Relaxed structures from a DFT study of an ordered monolayer of the alkyne C14H26 (R-C≡CH → RCC* + ½ H2, R = dodecyl) on bare Co(0001)

They can include metastable forms, forms that only their symmetry keeps from distorting, and reference structures, such as a clean host or a free molecule. Many lattices were held, and may come from another functional. Learned potentials proposed many of the starting structures, and made any amorphous part.

A free molecule (14 C and 26 H atoms), relaxed in rev-vdW-DF2:
40
pbc="F F F"
C -0.901 0.004 -8.752
C -0.216 0.004 -7.755
C 0.569 0.004 -6.529
C -0.301 0 -5.259
C 0.533 -0.001 -3.979
C -0.319 0.003 -2.709
C 0.506 0.003 -1.423
C -0.346 0.003 -0.154
C 0.477 0.002 1.134
C -0.374 0 2.403
C 0.451 0.001 3.689
C -0.398 -0.003 4.96
C 0.429 -0.005 6.246
C -0.43 -0.008 7.51
H -1.499 0.004 -9.639
H 1.231 0.89 -6.518
H 1.236 -0.877 -6.521
H -0.963 0.883 -5.276
H -0.961 -0.885 -5.28
H 1.202 0.88 -3.974
H 1.195 -0.887 -3.972
H -0.987 -0.879 -2.715
H -0.981 0.889 -2.718
H 1.173 0.886 -1.415
H 1.17 -0.882 -1.415
H -1.013 -0.88 -0.162
H -1.012 0.887 -0.162
H 1.143 -0.882 1.14
H 1.143 0.886 1.143
H -1.038 -0.886 2.395
H -1.041 0.882 2.396
H 1.115 0.886 3.696
H 1.12 -0.881 3.694
H -1.066 0.879 4.957
H -1.063 -0.888 4.953
H 1.093 0.879 6.25
H 1.094 -0.888 6.247
H 0.187 -0.008 8.421
H -1.081 -0.896 7.544
H -1.081 0.88 7.546

A slab (28 C, 28 Co and 50 H atoms, net moment 42.8 μB), relaxed in rev-vdW-DF2 with the first 14 atoms held:
106
Lattice="-8.6217 -2.1333 0 0 -4.2666 0 0 0 42" pbc="T T F"
Co -6.158 -4.978 1
Co -3.695 -4.978 1
Co -7.39 -2.844 1
Co -4.927 -2.844 1
Co -2.463 -2.844 1
Co 0 -2.844 1
Co -1.232 -0.711 1
Co -7.39 -5.689 3.001
Co -6.158 -3.556 3.001
Co -3.695 -3.555 3.001
Co -1.232 -3.555 3.001
Co -4.927 -1.422 3.001
Co -2.463 -1.422 3.001
Co 0 -1.422 3.001
Co -8.616 -4.981 5.024
Co -6.167 -4.972 5.016
Co -3.677 -4.983 5.007
Co -4.929 -2.859 5.004
Co -7.382 -2.843 5.002
Co -2.458 -2.822 5.039
Co -1.24 -0.715 5.049
Co -4.996 -1.467 6.925
Co -7.376 -5.725 7.001
Co -6.128 -3.576 7
Co -1.275 -3.558 6.977
Co -8.589 -3.501 6.966
Co -3.708 -3.523 6.957
Co -2.384 -1.456 7.195
C -8.552 -4.997 8.194
C -3.749 -5.005 8.175
C -4.919 -4.372 8.48
C -1.001 -2.119 8.611
H -6.339 -3.244 9.642
C -5.599 -4.054 9.784
C -1.413 -1.767 10.024
H -2.267 -1.075 9.99
H -6.187 -4.945 10.083
H -8.475 -2.438 10.395
H -3.987 -2.829 10.523
H -1.786 -2.698 10.494
C -4.607 -3.671 10.881
C -0.327 -1.156 10.922
H -3.92 -4.521 11.054
H -8.153 -4.031 11.112
H -1.722 -4.19 12.019
H -5.93 -2.396 12.013
C -5.297 -3.288 12.184
C -0.95 -0.685 12.241
H -5.988 -4.098 12.493
H -1.495 -1.532 12.701
H -7.998 -5.703 12.808
H -3.575 -2.252 12.976
C -4.315 -3.003 13.318
C -8.595 -2.249 13.269
H -3.737 -3.921 13.544
H -7.872 -3.032 13.563
H -1.335 -3.004 14.238
H -5.555 -1.569 14.347
C -0.675 -3.846 14.52
C -4.993 -2.494 14.585
H -5.751 -3.23 14.92
H -1.347 -0.363 14.923
H -7.624 -4.788 15.207
H -3.235 -1.517 15.374
C -8.338 -5.527 15.622
C -4.023 -2.211 15.729
H -7.724 -2.122 15.948
H -3.5 -3.145 16.012
H -0.98 -1.884 16.523
H -5.223 -4.941 16.655
C -0.419 -2.785 16.836
C -4.707 -1.608 16.952
H -1.182 -3.496 17.212
H -5.504 -2.293 17.302
H -7.3 -3.876 17.591
H -2.945 -4.91 17.752
C -8.088 -4.554 17.976
C -3.755 -1.31 18.109
H -7.56 -5.465 18.317
H -3.257 -2.245 18.429
H -0.665 -0.832 18.827
H -4.946 -3.995 18.974
C -0.165 -1.76 19.164
C -4.454 -4.93 19.303
H -0.978 -2.423 19.523
H -5.272 -1.326 19.648
H -7.037 -2.907 19.976
H -2.702 -3.966 20.13
C -7.851 -3.572 20.329
C -3.521 -4.629 20.474
H -7.352 -4.5 20.668
H -3.031 -1.297 20.803
H -0.419 -4.111 21.17
H -4.715 -3.043 21.321
C -8.565 -2.916 21.511
C -4.234 -3.979 21.659
H -0.772 -1.438 21.839
H -5.057 -4.639 21.991
H -6.815 -1.966 22.406
H -2.473 -3.033 22.537
C -7.649 -2.625 22.698
C -3.309 -3.687 22.839
H -7.211 -3.553 23.099
H -2.871 -4.616 23.239
H -8.197 -2.13 23.516
H -3.847 -3.188 23.66

A slab (28 C, 28 Co and 50 H atoms, net moment 42.5 μB), relaxed in rev-vdW-DF2 with the first 14 atoms held:
106
Lattice="-8.6217 -2.1333 0 0 -4.2666 0 0 0 42" pbc="T T F"
Co -6.158 -4.978 1
Co -3.695 -4.978 1
Co -7.39 -2.844 1
Co -4.927 -2.844 1
Co -2.463 -2.844 1
Co 0 -2.844 1
Co -1.232 -0.711 1
Co -7.39 -5.689 3.001
Co -6.158 -3.556 3.001
Co -3.695 -3.555 3.001
Co -1.232 -3.555 3.001
Co -4.927 -1.422 3.001
Co -2.463 -1.422 3.001
Co 0 -1.422 3.001
Co -6.133 -4.956 5.013
Co -3.698 -4.969 5.043
Co -7.354 -2.861 5.031
Co -2.478 -2.844 5.013
Co -0.001 -2.831 4.956
Co -1.227 -0.698 4.996
Co -4.945 -2.84 5.087
Co -7.462 -5.693 6.872
Co -1.205 -3.52 6.943
Co -0.031 -1.419 6.906
Co -3.72 -3.554 7.028
Co -2.448 -1.464 6.967
Co -4.874 -1.402 7.083
Co -6.226 -3.485 7.336
C -6.299 -5.106 8.242
C -2.252 -4.196 8.254
C -6.811 -2.069 8.639
C -3.239 -4.996 8.668
H -8.236 -3.301 9.668
H -4.276 -2.229 9.765
C -7.572 -2.445 9.89
C -3.702 -1.31 9.963
H -8.234 -5.863 10.161
H -4.417 -4.87 10.428
H -1.849 -2.313 10.465
H -5.92 -3.54 10.725
C -2.569 -1.627 10.951
C -6.667 -2.801 11.071
H -2.014 -0.702 11.198
H -6.103 -1.906 11.387
H -3.686 -3.194 11.928
H -7.961 -4.294 11.951
C -3.149 -2.269 12.214
C -7.422 -3.378 12.265
H -8.201 -2.665 12.599
H -3.924 -1.596 12.635
H -1.366 -3.284 12.917
H -5.69 -4.386 13.073
C -2.144 -2.602 13.315
C -6.487 -3.702 13.43
H -1.612 -1.683 13.628
H -5.966 -2.778 13.749
H -3.339 -4.169 14.208
H -7.694 -5.263 14.318
C -2.819 -3.245 14.529
C -7.183 -4.332 14.633
H -3.617 -2.568 14.896
H -7.984 -3.655 14.991
H -1.074 -4.251 15.324
H -5.427 -5.316 15.425
C -1.873 -3.572 15.683
C -6.228 -4.639 15.785
H -1.357 -2.648 16.009
H -5.716 -3.708 16.096
H -3.087 -0.872 16.555
H -7.425 -1.936 16.68
C -2.581 -4.209 16.879
C -6.917 -5.27 16.993
H -3.388 -3.533 17.226
H -7.722 -4.595 17.346
H -0.844 -0.935 17.709
H -5.167 -1.986 17.803
C -1.649 -4.52 18.051
C -5.971 -5.574 18.153
H -1.139 -3.591 18.371
H -5.461 -4.642 18.466
H -2.875 -1.807 18.927
H -7.186 -2.862 19.041
C -2.367 -0.877 19.247
C -6.676 -1.931 19.357
H -3.174 -4.462 19.582
H -7.481 -5.517 19.699
H -0.644 -1.875 20.1
H -4.943 -2.924 20.194
C -1.446 -1.184 20.428
C -5.744 -2.235 20.529
H -0.932 -0.256 20.745
H -5.23 -1.307 20.841
H -2.696 -2.715 21.298
H -6.975 -3.775 21.413
C -2.181 -1.793 21.623
C -6.465 -2.846 21.731
H -2.98 -1.1 21.945
H -7.268 -2.159 22.057
H -0.467 -2.805 22.519
H -4.737 -3.841 22.619
C -1.27 -2.105 22.809
C -5.541 -3.144 22.911
H -0.787 -1.192 23.193
H -5.062 -2.224 23.283
H -1.831 -2.564 23.638
H -6.091 -3.6 23.749

A slab (28 C, 28 Co and 50 H atoms, net moment 42.8 μB), relaxed in rev-vdW-DF2 with the first 14 atoms held:
106
Lattice="-8.6217 -2.1333 0 0 -4.2666 0 0 0 42" pbc="T T F"
Co -6.158 -4.978 1
Co -3.695 -4.978 1
Co -7.39 -2.844 1
Co -4.927 -2.844 1
Co -2.463 -2.844 1
Co 0 -2.844 1
Co -1.232 -0.711 1
Co -7.39 -5.689 3.001
Co -6.158 -3.556 3.001
Co -3.695 -3.555 3.001
Co -1.232 -3.555 3.001
Co -4.927 -1.422 3.001
Co -2.463 -1.422 3.001
Co 0 -1.422 3.001
Co -8.605 -4.977 5.02
Co -6.139 -4.99 5.049
Co -3.704 -4.994 5.05
Co -7.386 -2.832 4.987
Co -4.924 -2.834 5.001
Co -2.463 -2.833 5.019
Co -1.238 -0.715 5.015
Co -6.202 -3.548 6.93
Co -7.396 -5.695 7.006
Co -3.638 -3.593 6.959
Co -1.286 -3.567 6.955
Co -8.612 -3.491 6.95
Co -2.401 -1.419 7.024
Co -4.92 -1.339 7.18
C -8.593 -4.994 8.206
C -4.914 -2.866 8.164
C -1.105 -2.167 8.511
C -5.048 -4.16 8.591
H -2.465 -0.983 9.696
C -1.668 -1.736 9.838
H -6.272 -5.165 9.999
C -5.265 -4.703 9.98
H -4.566 -1.273 10.129
H -2.151 -2.617 10.307
H -0.11 -0.304 10.275
C -0.588 -1.173 10.768
H -8.413 -4.066 10.891
H -4.164 -3.147 10.995
C -5.104 -3.715 11.133
H -5.923 -2.974 11.127
H -1.952 -4.289 11.995
C -1.147 -0.773 12.131
H -4.277 -5.244 12.398
C -5.043 -4.448 12.471
H -8.247 -5.715 12.609
H -1.629 -1.652 12.606
H -6 -4.973 12.655
C -0.086 -0.209 13.073
H -7.889 -3.081 13.187
H -3.811 -2.952 13.425
C -4.707 -3.558 13.665
H -5.523 -2.832 13.838
H -1.458 -3.376 14.335
C -0.633 -4.107 14.451
H -3.592 -5.046 14.752
H -7.741 -4.768 14.922
C -4.44 -4.359 14.936
H -1.087 -0.738 14.917
H -5.31 -5.006 15.154
C -8.197 -5.663 15.39
H -7.374 -2.131 15.507
H -3.3 -2.811 15.932
C -4.137 -3.499 16.159
H -5.007 -2.85 16.376
H -0.928 -2.408 16.651
C -0.121 -3.159 16.767
H -2.892 -4.929 17.194
H -0.601 -4.049 17.222
H -7.194 -3.863 17.272
C -3.796 -4.322 17.398
H -4.608 -5.048 17.586
C -7.683 -4.749 17.724
H -6.884 -5.507 17.851
H -2.743 -2.773 18.484
C -3.576 -3.482 18.652
H -4.473 -2.858 18.83
H -0.429 -1.485 18.957
C -8.252 -4.375 19.092
H -0.128 -3.129 19.533
H -6.711 -2.952 19.634
H -2.391 -0.671 19.729
C -3.295 -4.319 19.896
H -4.122 -5.04 20.042
C -7.214 -3.837 20.075
H -6.418 -4.593 20.224
H -2.247 -2.818 21.047
C -3.116 -3.492 21.166
H -3.993 -2.831 21.295
H -8.611 -2.701 21.262
C -7.816 -3.453 21.426
H -8.319 -4.337 21.863
H -6.287 -2.009 22.014
H -2.069 -0.748 22.28
C -2.935 -4.344 22.421
C -6.79 -2.905 22.417
H -3.811 -5.009 22.534
H -6.01 -3.653 22.637
H -7.262 -2.623 23.372
H -1.859 -2.874 23.624
C -2.744 -3.529 23.698
H -3.616 -2.884 23.895
H -2.606 -4.182 24.574

A slab (28 Co atoms, net moment 46 μB), relaxed in rev-vdW-DF2 with the first 14 atoms held:
28
Lattice="-8.6217 -2.1333 0 0 -4.2666 0 0 0 42" pbc="T T F"
Co -6.158 -4.978 1
Co -3.695 -4.978 1
Co -7.39 -2.844 1
Co -4.927 -2.844 1
Co -2.463 -2.844 1
Co 0 -2.844 1
Co -1.232 -0.711 1
Co -7.39 -5.689 3.001
Co -6.158 -3.556 3.001
Co -3.695 -3.555 3.001
Co -1.232 -3.555 3.001
Co -4.927 -1.422 3.001
Co -2.463 -1.422 3.001
Co 0 -1.422 3.001
Co -8.612 -4.972 5.044
Co -6.149 -4.972 5.044
Co -3.686 -4.972 5.043
Co -7.381 -2.838 5.045
Co -4.918 -2.839 5.045
Co -2.454 -2.838 5.044
Co -1.222 -0.705 5.044
Co -7.382 -5.683 6.984
Co -8.616 -3.55 6.984
Co -6.151 -3.55 6.984
Co -3.687 -3.55 6.983
Co -1.225 -3.55 6.984
Co -4.92 -1.417 6.984
Co -2.457 -1.417 6.982

A slab (14 C, 16 Co and 25 H atoms, net moment 25.4 μB), relaxed in rev-vdW-DF2 with the first 8 atoms held:
55
Lattice="2.4633 4.2666 0 -4.9267 0 0 0 0 42" pbc="T T F"
Co -2.463 1.422 1
Co 0 1.422 1
Co -1.232 3.555 1
Co 1.232 3.555 1
Co -3.695 0.711 3.001
Co -1.232 0.711 3.001
Co -2.463 2.844 3.001
Co 0 2.844 3.001
Co -2.46 1.413 5.039
Co 0.002 1.414 5.042
Co -1.231 3.559 5.021
Co 1.235 3.568 5.006
Co -3.695 0.699 7.036
Co -1.235 0.758 7.045
Co -2.535 2.802 6.97
Co 0.066 2.811 6.965
C -1.245 3.552 8.202
C -1.195 2.225 8.527
H -0.718 0.521 9.776
C -1.055 1.568 9.882
H 0.873 2.48 10.181
H -2.054 1.528 10.36
C -0.068 2.359 10.752
H -0.468 3.383 10.888
H -4.229 0.737 11.974
C 0.235 1.734 12.114
H -2.841 2.825 12.353
H -0.705 1.557 12.673
C 1.167 2.623 12.94
H 0.685 3.611 13.081
H -2.871 1.076 14.173
C -3.365 2.059 14.306
H -1.532 3.194 14.464
H 0.653 1.862 14.907
C -2.433 2.994 15.077
H 1.997 3.976 15.206
H -1.504 1.482 16.321
C -2.002 2.465 16.445
H -0.169 3.607 16.564
H -2.898 2.272 17.067
C -1.064 3.415 17.187
H -4.025 0.132 17.306
H -0.124 1.922 18.441
C -0.627 2.902 18.559
H 1.203 4.052 18.684
H -1.522 2.707 19.181
C 0.303 3.86 19.301
H -2.661 0.576 19.411
H 1.243 2.38 20.564
C 0.73 3.353 20.679
H 0.092 0.269 20.846
H -0.171 3.15 21.286
C -0.824 0.062 21.423
H -1.332 1.026 21.591
H 1.942 3.934 22.405

A slab (14 C, 16 Co and 25 H atoms, net moment 24.9 μB), relaxed in rev-vdW-DF2 with the first 8 atoms held:
55
Lattice="-4.9267 0 0 0 -4.2666 0 0 0 42" pbc="T T F"
Co -2.463 -2.844 1
Co 0 -2.844 1
Co -3.695 -0.711 1
Co -1.232 -0.711 1
Co -3.695 -3.555 3.001
Co -1.232 -3.555 3.001
Co -2.463 -1.422 3.001
Co 0 -1.422 3.001
Co -2.46 -2.856 5.023
Co -0.016 -2.84 5.035
Co -3.695 -0.724 5.023
Co -1.221 -0.71 5.017
Co -3.787 -3.58 6.968
Co -1.243 -3.587 7.028
Co -4.892 -1.428 7.018
Co -2.454 -1.373 6.973
C -2.459 -2.88 8.205
C -3.605 -2.196 8.501
H -0.135 -1.058 9.618
C -4.235 -1.771 9.802
H -4.706 -2.662 10.264
H -2.757 -0.265 10.271
C -3.213 -1.147 10.76
H -2.389 -1.868 10.924
H -4.659 -0.026 11.923
C -3.837 -0.748 12.096
H -2.362 -3.515 12.615
H -4.31 -1.635 12.563
C -2.827 -0.144 13.072
H -2 -0.864 13.234
H -4.274 -3.315 14.253
C -3.448 -4.036 14.416
H -3.919 -0.669 14.861
H -1.981 -2.542 14.976
C -2.451 -3.447 15.413
H -1.624 -4.167 15.576
H -3.914 -2.369 16.589
C -3.088 -3.09 16.755
H -3.562 -3.995 17.183
H -1.628 -1.602 17.341
C -2.102 -2.509 17.767
H -1.278 -3.231 17.933
H -3.571 -1.434 18.939
C -2.75 -2.159 19.106
H -3.23 -3.065 19.526
H -1.287 -0.681 19.709
C -1.768 -1.587 20.128
H -0.948 -2.313 20.296
H -3.233 -0.508 21.294
C -2.419 -1.237 21.467
H -2.906 -2.141 21.88
H -0.933 -4.036 22.097
C -1.427 -0.676 22.485
H -0.637 -1.41 22.713
H -1.922 -0.409 23.432

A slab (16 Co atoms, net moment 26.5 μB), relaxed in rev-vdW-DF2 with the first 8 atoms held:
16
Lattice="-4.9267 0 0 0 -4.2666 0 0 0 42" pbc="T T F"
Co -2.463 -2.844 1
Co 0 -2.844 1
Co -3.695 -0.711 1
Co -1.232 -0.711 1
Co -3.695 -3.556 3.001
Co -1.232 -3.556 3.001
Co -2.463 -1.422 3.001
Co 0 -1.422 3.001
Co -4.926 -2.845 5.043
Co -2.463 -2.845 5.042
Co -3.694 -0.711 5.043
Co -1.231 -0.712 5.042
Co -3.694 -3.557 6.98
Co -1.231 -3.557 6.979
Co -2.462 -1.424 6.981
Co 0 -1.425 6.981

A slab (14 C, 16 Co and 25 H atoms, net moment 25.5 μB), relaxed in rev-vdW-DF2 with the first 8 atoms held:
55
Lattice="2.4633 4.2666 0 -4.9267 0 0 0 0 42" pbc="T T F"
Co -2.463 1.422 1
Co 0 1.422 1
Co -1.232 3.555 1
Co 1.232 3.555 1
Co -3.695 0.711 3.001
Co -1.232 0.711 3.001
Co -2.463 2.844 3.001
Co 0 2.844 3.001
Co -2.459 1.426 5.039
Co -0.012 1.417 5.006
Co -1.236 3.552 5.023
Co 1.237 3.555 5.043
Co -1.266 0.689 7.021
Co -3.7 0.785 6.963
Co -2.455 2.847 7.034
Co 0.063 2.804 6.977
C -1.249 3.551 8.227
C -0.103 4.227 8.509
H -0.847 0.731 9.549
C -1.884 0.417 9.771
H -2.409 1.33 10.108
H 0.959 2.68 10.5
H -1.479 2.985 10.852
C 0.583 3.643 10.895
C -0.77 3.437 11.566
H 1.311 3.977 11.656
H -3.66 0.157 11.833
H -0.163 1.622 12.575
C -0.651 2.583 12.829
H -2.636 1.721 12.866
C -1.973 2.3 13.535
H 0.036 3.088 13.535
H -2.498 3.257 13.725
H -1.232 0.621 14.683
H -3.729 0.577 14.888
C -1.8 1.555 14.858
H -1.172 2.164 15.538
C -3.119 1.221 15.55
H 1.222 2.151 15.687
H 0.118 3.878 16.776
C -2.939 0.538 16.905
H -2.387 3.793 16.951
C -4.258 0.203 17.596
H -2.334 1.19 17.564
H 0.066 1.127 17.693
H -1.024 2.908 18.887
H 1.396 2.823 19.036
C -1.623 3.837 18.977
H -3.494 0.249 19.621
H -1.088 0.179 19.726
C 1.978 3.521 19.667
H -2.195 1.993 21.033
C -2.773 2.933 21.066
H 1.184 2.713 21.54
H -2.229 3.632 21.722

A slab (16 Co atoms, net moment 27 μB), relaxed in rev-vdW-DF2 with the first 8 atoms held:
16
Lattice="2.4633 4.2666 0 -4.9267 0 0 0 0 42" pbc="T T F"
Co -2.463 1.422 1
Co 0 1.422 1
Co -1.232 3.555 1
Co 1.232 3.555 1
Co -3.695 0.711 3.001
Co -1.232 0.711 3.001
Co -2.463 2.844 3.001
Co 0 2.844 3.001
Co -2.463 1.425 5.045
Co 0.001 1.424 5.044
Co -1.231 3.557 5.044
Co 1.232 3.558 5.045
Co -3.694 0.712 6.983
Co -1.231 0.713 6.982
Co -2.463 2.846 6.983
Co 0.002 2.846 6.983

A slab (14 C, 20 Co and 25 H atoms, net moment 31.1 μB), relaxed in rev-vdW-DF2 with the first 10 atoms held:
59
Lattice="-6.1583 -2.1333 0 0 -4.2666 0 0 0 42" pbc="T T F"
Co -3.695 -4.978 1
Co -4.927 -2.844 1
Co -2.463 -2.844 1
Co 0 -2.844 1
Co -1.232 -0.711 1
Co -4.927 -5.689 3.001
Co -3.695 -3.555 3.001
Co -1.232 -3.555 3.001
Co -2.463 -1.422 3.001
Co 0 -1.422 3.001
Co -3.685 -4.986 5.026
Co -4.932 -2.849 5.028
Co -2.457 -2.833 5.032
Co 0 -2.839 5.012
Co -1.235 -0.713 5.028
Co -1.219 -3.57 6.943
Co -4.924 -5.63 6.968
Co -3.6 -3.584 6.98
Co -0.037 -1.441 7.014
Co -2.483 -1.456 7.054
C -4.959 -2.879 8.161
C -3.82 -2.22 8.553
H -1.842 -4.708 9.649
H -1.262 -2.093 9.863
C -3.419 -1.893 9.977
C -2.01 -1.367 10.236
H -4.158 -5.419 10.347
H -3.582 -2.807 10.582
H -0.182 -3.919 11.44
H -5.782 -3.443 11.698
C -1.776 -1.089 11.722
C -0.374 -0.567 12.035
H -2.526 -4.621 12.081
H -1.961 -2.013 12.304
H -4.707 -5.253 13.252
H -4.175 -2.648 13.543
C -0.167 -0.266 13.52
H -0.914 -3.782 13.848
C -4.923 -1.891 13.855
H -0.378 -1.177 14.114
H -3.093 -4.444 15.063
C -4.728 -5.836 15.337
H -2.581 -1.841 15.373
H -5.469 -5.071 15.645
C -3.322 -5.339 15.674
H -4.955 -2.469 15.943
H -1.495 -3.615 16.884
C -3.133 -5.006 17.154
H -0.985 -1.011 17.201
C -1.729 -4.509 17.495
H -3.873 -4.237 17.452
H -3.364 -1.633 17.764
H -6.059 -4.896 18.711
C -1.547 -4.17 18.975
H -5.539 -2.292 19.066
C -0.143 -3.663 19.301
H -2.295 -3.408 19.265
H -1.772 -0.798 19.585
H -0.038 -3.404 20.366

A slab (14 C, 20 Co and 25 H atoms, net moment 31.3 μB), relaxed in rev-vdW-DF2 with the first 10 atoms held:
59
Lattice="-6.1583 -2.1333 0 0 -4.2666 0 0 0 42" pbc="T T F"
Co -3.695 -4.978 1
Co -4.927 -2.844 1
Co -2.463 -2.844 1
Co 0 -2.844 1
Co -1.232 -0.711 1
Co -4.927 -5.689 3.001
Co -3.695 -3.555 3.001
Co -1.232 -3.555 3.001
Co -2.463 -1.422 3.001
Co 0 -1.422 3.001
Co -6.157 -4.97 5.014
Co -3.699 -4.969 5.028
Co -2.47 -2.852 5.025
Co -4.923 -2.846 5.028
Co -1.223 -0.714 5.033
Co -4.937 -5.704 6.942
Co -6.121 -3.57 7.018
Co -3.676 -3.584 7.031
Co -1.236 -3.499 6.978
Co -2.552 -1.445 6.978
C -1.19 -0.753 8.188
C -2.341 -4.383 8.557
H -4.99 -3.971 9.448
C -2.881 -4.054 9.929
H -4.435 -5.567 9.963
H -2.794 -2.961 10.086
C -4.328 -4.483 10.176
H -2.221 -4.529 10.681
H -0.739 -1.929 11.082
C -4.802 -4.174 11.592
H -0.221 -3.521 11.642
H -4.68 -3.091 11.791
C -0.099 -2.436 11.831
H -4.156 -4.688 12.331
H -2.692 -2.008 12.778
C -0.581 -2.101 13.241
H -2.149 -3.589 13.343
H -0.46 -1.014 13.42
C -2.028 -2.502 13.515
H -6.08 -4.73 13.981
H -4.606 -2.056 14.508
C -2.485 -2.155 14.93
H -4.054 -3.642 15.053
H -2.362 -1.068 15.099
C -3.928 -2.555 15.229
H -1.813 -2.646 15.661
H -0.327 -4.23 16.279
C -4.358 -2.217 16.655
H -4.227 -5.398 16.83
H -5.936 -3.694 16.79
C -5.797 -2.611 16.978
H -3.675 -2.717 17.37
H -2.187 -4.306 18.037
C -0.043 -0.156 18.417
H -6.051 -5.475 18.602
H -1.646 -1.624 18.624
C -1.489 -0.538 18.731
H -5.518 -2.812 19.113
H -1.775 -4.522 19.756

A slab (14 C, 20 Co and 25 H atoms, net moment 31.6 μB), relaxed in rev-vdW-DF2 with the first 10 atoms held:
59
Lattice="-6.1583 -2.1333 0 0 -4.2666 0 0 0 42" pbc="T T F"
Co -3.695 -4.978 1
Co -4.927 -2.844 1
Co -2.463 -2.844 1
Co 0 -2.844 1
Co -1.232 -0.711 1
Co -4.927 -5.689 3.001
Co -3.695 -3.555 3.001
Co -1.232 -3.555 3.001
Co -2.463 -1.422 3.001
Co 0 -1.422 3.001
Co -3.695 -4.986 5.022
Co -4.937 -2.847 5.037
Co -2.458 -2.839 5.023
Co 0 -2.836 5.018
Co -1.23 -0.713 5.034
Co -1.216 -3.561 6.943
Co -4.921 -5.647 6.99
Co -3.619 -3.566 6.967
Co -2.467 -1.435 6.996
Co -0.025 -1.44 7.038
C -4.973 -2.916 8.258
C -3.82 -2.261 8.53
H -2.485 -5.086 9.339
H -1.478 -3.19 9.536
C -3.045 -1.708 9.691
C -2.029 -2.655 10.339
H -3.762 -1.325 10.442
H -0.474 -1.189 10.513
H -2.546 -3.423 10.941
H -5.687 -5.566 11.186
C -1.023 -1.879 11.183
C -0.022 -2.765 11.917
H -1.558 -1.243 11.915
H -4.576 -3.455 11.959
H -0.555 -3.432 12.62
C -5.13 -4.091 12.677
H -3.622 -1.376 12.791
H -5.639 -3.389 13.366
C -4.144 -4.944 13.472
H -2.563 -3.471 13.534
H -4.702 -5.586 14.181
C -3.116 -4.118 14.242
H -1.594 -1.386 14.362
H -3.643 -3.425 14.925
C -2.124 -4.96 15.043
H -0.545 -3.486 15.106
C -1.105 -4.125 15.815
H -2.679 -1.339 15.751
H -5.744 -3.525 15.963
H -1.637 -3.427 16.488
C -0.119 -0.691 16.633
H -4.728 -5.592 16.679
H -0.68 -1.325 17.347
C -5.26 -1.976 17.396
H -3.684 -3.482 17.54
H -5.798 -5.559 18.077
C -4.243 -2.793 18.193
H -3.512 -2.139 18.697
H -4.738 -3.402 18.968

A slab (20 Co atoms, net moment 33 μB), relaxed in rev-vdW-DF2 with the first 10 atoms held:
20
Lattice="-6.1583 -2.1333 0 0 -4.2666 0 0 0 42" pbc="T T F"
Co -3.695 -4.978 1
Co -4.927 -2.844 1
Co -2.463 -2.844 1
Co 0 -2.844 1
Co -1.232 -0.711 1
Co -4.927 -5.689 3.001
Co -3.695 -3.555 3.001
Co -1.232 -3.555 3.001
Co -2.463 -1.422 3.001
Co 0 -1.422 3.001
Co -6.154 -4.982 5.047
Co -3.691 -4.982 5.046
Co -4.923 -2.848 5.047
Co -2.458 -2.848 5.046
Co -1.227 -0.715 5.044
Co -4.923 -5.689 6.986
Co -6.156 -3.559 6.987
Co -3.692 -3.556 6.986
Co -1.229 -3.559 6.985
Co -2.458 -1.425 6.985
